Relaxed structures: AgMg(110) on HfO2(001) (tetragonal zirconia structure)

The metal film is strained to fit the substrate, and the learned potential PET-MAD placed it. DFT then relaxed the substrate's upper half and the film's two nearest planes, with the rest of the film rigid.

The interface (20 Ag, 24 Hf, 20 Mg and 48 O atoms), relaxed in r2SCAN+rVV10:
112
Lattice="3.5686 7.1372 0 -7.1372 7.1372 0 0 0 29.9858" pbc="T T F"
O -1.844 3.571 5.5
O 1.724 3.571 5.5
O -5.413 7.14 5.5
O -1.844 7.14 5.5
O 1.724 7.14 5.5
O -1.844 10.708 5.5
Hf -0.062 3.571 6.439
Hf -3.631 7.139 6.439
Hf -0.063 7.139 6.439
Hf 3.506 7.139 6.439
Hf -3.631 10.708 6.439
Hf -0.062 10.708 6.439
O -0.059 1.786 7.373
O -3.628 5.355 7.373
O -0.059 5.355 7.373
O -3.628 8.924 7.373
O -0.059 8.924 7.373
O -3.628 12.492 7.373
O -1.828 3.57 8.092
O 1.741 3.57 8.092
O -5.396 7.139 8.092
O -1.828 7.139 8.092
O 1.741 7.139 8.092
O -1.828 10.707 8.092
Hf -1.78 1.786 9.068
Hf -5.349 5.355 9.068
Hf -1.78 5.355 9.068
Hf 1.788 5.355 9.068
Hf -5.349 8.923 9.068
Hf -1.78 8.923 9.068
O 0 1.784 10.091
O -3.569 5.353 10.091
O 0 5.353 10.091
O -3.569 8.921 10.091
O 0 8.921 10.091
O -3.569 12.49 10.091
O -1.751 3.516 10.73
O -5.311 7.055 10.712
O -1.781 7.131 10.738
O 1.749 7.209 10.711
O -5.349 10.702 10.713
O -1.811 10.747 10.725
Hf 0.001 10.691 11.609
Hf -3.567 14.263 11.567
Hf 0.04 3.479 11.753
Hf -3.549 7.038 11.768
Hf -0.014 7.2 11.766
Hf -3.6 10.763 11.752
O 0.403 1.644 12.571
O 0.037 5.339 12.636
O -3.577 8.903 12.635
O -3.942 12.604 12.571
O -3.336 5.195 12.721
O -0.209 9.046 12.716
O -1.768 7.119 13.381
O -1.461 3.336 13.487
O -5.039 6.93 13.522
O 1.505 7.313 13.525
O -5.332 10.691 13.472
O -2.074 10.903 13.476
Hf -1.532 5.257 14.178
Hf -2.004 8.983 14.173
Hf 1.91 5.43 14.266
Hf -5.444 8.813 14.264
Hf -5.031 5.296 14.682
Hf 1.499 8.941 14.692
O -0.062 1.445 15.162
O -3.466 12.791 15.159
O 0.111 5.377 15.305
O -3.646 8.857 15.306
O -3.066 4.937 15.383
O -0.472 9.301 15.38
Mg -3.552 14.253 16.66
Mg 0.621 5.772 17.239
Mg -4.153 8.458 17.24
Mg -2.316 4.386 17.302
Mg -1.219 9.839 17.3
Ag 0.431 2.878 17.524
Ag -3.964 11.35 17.522
Ag -4.895 5.678 17.59
Ag 1.357 8.546 17.589
Ag -1.767 7.112 17.775
Ag 2.266 6.425 19.514
Ag -5.793 7.788 19.511
Ag -0.712 5.017 19.649
Ag -2.816 9.194 19.653
Ag 0.022 10.671 19.691
Mg -3.284 6.366 19.842
Mg -0.244 7.841 19.843
Mg -5.332 10.673 19.786
Mg -1.024 2.185 19.858
Mg -2.502 12.023 19.858
Ag 0.38 2.816 22.094
Mg -2.118 4.244 22.093
Ag -4.616 5.671 22.094
Mg 0.737 5.671 22.093
Ag -1.761 7.099 22.094
Mg -4.259 8.526 22.093
Ag 1.094 8.526 22.094
Mg -1.404 9.954 22.093
Ag -3.902 11.381 22.094
Mg -3.545 14.236 22.093
Mg -1.048 2.103 24.418
Ag -0.691 4.957 24.418
Mg -3.189 6.385 24.418
Ag 2.164 6.385 24.418
Ag -5.687 7.812 24.418
Mg -0.334 7.812 24.418
Ag -2.832 9.24 24.418
Mg -5.33 10.667 24.418
Ag 0.023 10.667 24.418
Mg -2.475 12.095 24.418

The substrate's slab alone (24 Hf and 48 O atoms), relaxed in r2SCAN+rVV10:
72
Lattice="3.5686 7.1372 0 -7.1372 7.1372 0 0 0 29.9858" pbc="T T F"
O -1.844 3.571 5.5
O 1.724 3.571 5.5
O -5.413 7.14 5.5
O -1.844 7.14 5.5
O 1.724 7.14 5.5
O -1.844 10.708 5.5
Hf -0.062 3.571 6.439
Hf -3.631 7.139 6.439
Hf -0.063 7.139 6.439
Hf 3.506 7.139 6.439
Hf -3.631 10.708 6.439
Hf -0.062 10.708 6.439
O -0.059 1.786 7.373
O -3.628 5.355 7.373
O -0.059 5.355 7.373
O -3.628 8.924 7.373
O -0.059 8.924 7.373
O -3.628 12.492 7.373
O -1.828 3.57 8.092
O 1.741 3.57 8.092
O -5.396 7.139 8.092
O -1.828 7.139 8.092
O 1.741 7.139 8.092
O -1.828 10.707 8.092
Hf -1.78 1.786 9.068
Hf -5.349 5.355 9.068
Hf -1.78 5.355 9.068
Hf 1.788 5.355 9.068
Hf -5.349 8.923 9.068
Hf -1.78 8.923 9.068
O 0 1.784 10.091
O -3.569 5.353 10.091
O 0 5.353 10.091
O -3.569 8.921 10.091
O 0 8.921 10.091
O -3.569 12.49 10.091
O -1.78 3.559 10.715
O -5.347 7.126 10.716
O -1.78 7.134 10.721
O 1.785 7.14 10.714
O -5.348 10.703 10.722
O -1.781 10.707 10.714
Hf 0.001 3.554 11.705
Hf -3.567 7.12 11.707
Hf 0.002 7.13 11.707
Hf -3.564 10.695 11.707
Hf 0.002 10.693 11.696
Hf -3.568 14.263 11.692
O 0.138 1.765 12.645
O -0.068 5.342 12.644
O -3.455 8.909 12.644
O -3.654 12.487 12.648
O -3.6 5.334 12.661
O 0.084 8.918 12.664
O -1.733 3.541 13.431
O -5.303 7.116 13.44
O -1.755 7.126 13.447
O 1.798 7.134 13.434
O -1.774 10.708 13.427
O -5.322 10.694 13.45
Hf -5.041 5.338 14.366
Hf -1.487 5.336 14.352
Hf 2.088 5.347 14.358
Hf -5.604 8.904 14.356
Hf -2.031 8.915 14.351
Hf 1.524 8.911 14.364
O -0.222 1.766 15.282
O -3.292 5.32 15.296
O 0.267 5.348 15.276
O -3.783 8.905 15.277
O -0.226 8.927 15.295
O -3.294 12.482 15.284

The strained film alone (20 Ag and 20 Mg atoms), relaxed in r2SCAN+rVV10:
40
Lattice="3.5686 7.1372 0 -7.1372 7.1372 0 0 0 29.9858" pbc="T T F"
Mg -2.113 4.236 17.328
Mg 0.739 5.676 17.328
Mg -4.269 8.539 17.327
Mg -1.404 9.961 17.326
Mg -3.544 14.234 17.329
Ag 0.379 2.823 17.496
Ag -4.607 5.681 17.507
Ag -1.77 7.101 17.514
Ag 1.095 8.525 17.503
Ag -3.905 11.392 17.497
Ag -0.691 4.965 19.719
Ag 2.155 6.39 19.734
Ag -5.686 7.813 19.724
Ag -2.832 9.241 19.716
Ag 0.02 10.673 19.722
Mg -1.048 2.108 19.772
Mg -3.19 6.388 19.782
Mg -0.337 7.818 19.777
Mg -5.331 10.669 19.772
Mg -2.479 12.099 19.77
Ag 0.38 2.816 22.094
Mg -2.118 4.244 22.093
Ag -4.616 5.671 22.094
Mg 0.737 5.671 22.093
Ag -1.761 7.099 22.094
Mg -4.259 8.526 22.093
Ag 1.094 8.526 22.094
Mg -1.404 9.954 22.093
Ag -3.902 11.381 22.094
Mg -3.545 14.236 22.093
Mg -1.048 2.103 24.418
Ag -0.691 4.957 24.418
Mg -3.189 6.385 24.418
Ag 2.164 6.385 24.418
Ag -5.687 7.812 24.418
Mg -0.334 7.812 24.418
Ag -2.832 9.24 24.418
Mg -5.33 10.667 24.418
Ag 0.023 10.667 24.418
Mg -2.475 12.095 24.418

The substrate's slab alone (24 Hf and 48 O atoms), relaxed in r2SCAN+rVV10:
72
Lattice="3.5686 7.1372 0 -7.1372 7.1372 0 0 0 29.9858" pbc="T T F"
O -1.844 3.571 5.5
O 1.724 3.571 5.5
O -5.413 7.14 5.5
O -1.844 7.14 5.5
O 1.724 7.14 5.5
O -1.844 10.708 5.5
Hf -0.062 3.571 6.439
Hf -3.631 7.139 6.439
Hf -0.063 7.139 6.439
Hf 3.506 7.139 6.439
Hf -3.631 10.708 6.439
Hf -0.062 10.708 6.439
O -0.059 1.786 7.373
O -3.628 5.355 7.373
O -0.059 5.355 7.373
O -3.628 8.924 7.373
O -0.059 8.924 7.373
O -3.628 12.492 7.373
O -1.828 3.57 8.092
O 1.741 3.57 8.092
O -5.396 7.139 8.092
O -1.828 7.139 8.092
O 1.741 7.139 8.092
O -1.828 10.707 8.092
Hf -1.78 1.786 9.068
Hf -5.349 5.355 9.068
Hf -1.78 5.355 9.068
Hf 1.788 5.355 9.068
Hf -5.349 8.923 9.068
Hf -1.78 8.923 9.068
O 0 1.784 10.091
O -3.569 5.353 10.091
O 0 5.353 10.091
O -3.569 8.921 10.091
O 0 8.921 10.091
O -3.569 12.49 10.091
O -1.785 3.568 10.707
O 1.784 3.568 10.707
O -5.353 7.136 10.707
O -1.785 7.136 10.707
O 1.784 7.136 10.707
O -1.785 10.705 10.707
Hf 0.002 3.564 11.695
Hf -3.566 7.133 11.695
Hf 0.002 7.133 11.695
Hf -3.566 10.701 11.695
Hf 0.002 10.701 11.695
Hf -3.566 14.27 11.695
O -0.025 1.78 12.659
O -3.594 5.348 12.659
O -0.025 5.348 12.659
O -3.594 8.917 12.659
O -0.025 8.917 12.659
O -3.594 12.486 12.659
O -1.825 3.564 13.403
O 1.744 3.564 13.403
O -5.393 7.132 13.403
O -1.825 7.132 13.403
O 1.744 7.132 13.403
O -1.824 10.701 13.403
Hf -1.835 5.348 14.329
Hf 1.733 5.348 14.329
Hf -5.404 8.917 14.329
Hf -1.835 8.917 14.329
Hf 1.733 8.917 14.329
Hf -1.835 12.485 14.329
O -0.048 1.779 15.264
O -3.616 5.348 15.264
O -0.048 5.348 15.264
O -3.616 8.917 15.264
O -0.048 8.917 15.264
O -3.616 12.485 15.264

The strained film alone (20 Ag and 20 Mg atoms), relaxed in r2SCAN+rVV10:
40
Lattice="3.5686 7.1372 0 -7.1372 7.1372 0 0 0 29.9858" pbc="T T F"
Mg -2.098 4.119 17.206
Mg 0.757 5.546 17.206
Mg -4.239 8.401 17.206
Mg -1.384 9.829 17.206
Mg -3.525 14.111 17.206
Ag 0.403 2.692 17.409
Ag -4.594 5.547 17.409
Ag -1.739 6.974 17.409
Ag 1.116 8.402 17.409
Ag -3.88 11.256 17.409
Ag -0.675 4.834 19.587
Ag 2.18 6.262 19.587
Ag -5.671 7.689 19.587
Ag -2.816 9.116 19.587
Ag 0.039 10.544 19.587
Mg -1.03 1.98 19.687
Mg -3.171 6.263 19.687
Mg -0.316 7.69 19.687
Mg -5.312 10.545 19.687
Mg -2.457 11.972 19.687
Ag 0.395 2.693 22.009
Mg -2.103 4.121 22.009
Ag -4.601 5.548 22.009
Mg 0.752 5.548 22.009
Ag -1.746 6.976 22.009
Mg -4.245 8.403 22.009
Ag 1.108 8.403 22.009
Mg -1.39 9.831 22.009
Ag -3.888 11.258 22.009
Mg -3.531 14.113 22.009
Mg -1.033 1.98 24.333
Ag -0.676 4.834 24.333
Mg -3.174 6.262 24.333
Ag 2.179 6.262 24.333
Ag -5.672 7.689 24.333
Mg -0.319 7.689 24.333
Ag -2.817 9.117 24.333
Mg -5.315 10.544 24.333
Ag 0.038 10.544 24.333
Mg -2.46 11.972 24.333
